Relaxed crystal structures

RbNaPdH2 (I4mm), relaxed in r2SCAN:
{"group": "I4mm", "cell": {"a": 3.873, "c": 13.546}, "sites": [["Pd", "2a", 0, 0, 0], ["H", "2a", 0, 0, 0.1251], ["H", "2a", 0, 0, 0.8772], ["Na", "2a", 0, 0, 0.4179], ["Rb", "2a", 0, 0, 0.6679]]}

RbNaPdH2 (Cmcm), relaxed in r2SCAN:
{"group": "Cmcm", "cell": {"a": 3.833, "b": 13.222, "c": 7.59}, "sites": [["Rb", "4c", 0, 0.326, 0.25], ["Na", "4c", 0, 0.5792, 0.25], ["Pd", "4a", 0, 0, 0], ["H", "8f", 0, 0.1257, 0.0409]]}

Rb3NaPd2H4 (P21/m), relaxed in r2SCAN:
{"group": "P2_1/m", "cell": {"a": 8.031, "b": 4.136, "c": 13.139, "beta": 98.11}, "sites": [["Pd", "2e", 0.0856, 0.25, 0.2439], ["Pd", "2e", 0.5289, 0.25, 0.2424], ["H", "2e", 0.0716, 0.25, 0.1158], ["H", "2e", 0.4823, 0.25, 0.1143], ["H", "2e", 0.093, 0.25, 0.3752], ["H", "2e", 0.5828, 0.25, 0.3729], ["Na", "2e", 0.2867, 0.75, 0.1537], ["Rb", "2e", 0.7704, 0.75, 0.0881], ["Rb", "2e", 0.3413, 0.75, 0.402], ["Rb", "2e", 0.8381, 0.75, 0.3633]]}

Rb4Na2Pd3H6 (I4/mmm), relaxed in r2SCAN:
{"group": "I4/mmm", "cell": {"a": 4.101, "c": 36.906}, "sites": [["Pd", "2a", 0, 0, 0], ["H", "4e", 0, 0, 0.046], ["Rb", "4e", 0, 0, 0.1284], ["Na", "4e", 0, 0, 0.2178], ["H", "4e", 0, 0, 0.2779], ["Pd", "4e", 0, 0, 0.3224], ["H", "4e", 0, 0, 0.3689], ["Rb", "4e", 0, 0, 0.4518]]}

Rb4Na2Pd3H6 (C2/m), relaxed in r2SCAN:
{"group": "C2/m", "cell": {"a": 13.661, "b": 3.958, "c": 12.202, "beta": 107.63}, "sites": [["Pd", "2a", 0, 0, 0], ["Pd", "4i", 0.014, 0, 0.3189], ["H", "4i", 0.1282, 0, 0.0647], ["H", "4i", 0.1422, 0, 0.3436], ["H", "4i", 0.1146, 0, 0.7047], ["Na", "4i", 0.6058, 0, 0.1955], ["Rb", "4i", 0.6472, 0, 0.8812], ["Rb", "4i", 0.6364, 0, 0.5431]]}

Rb4Na2Pd3H6 (C2/m), relaxed in r2SCAN:
{"group": "C2/m", "cell": {"a": 13.352, "b": 3.975, "c": 11.821, "beta": 97.94}, "sites": [["Pd", "2a", 0, 0, 0], ["Pd", "4i", 0.0331, 0, 0.3166], ["H", "4i", 0.1229, 0, -0.0199], ["H", "4i", 0.1606, 0, 0.3506], ["H", "4i", 0.094, 0, 0.7139], ["Na", "4i", 0.438, 0, 0.1551], ["Rb", "4i", 0.3107, 0, 0.8346], ["Rb", "4i", 0.6304, 0, 0.5382]]}
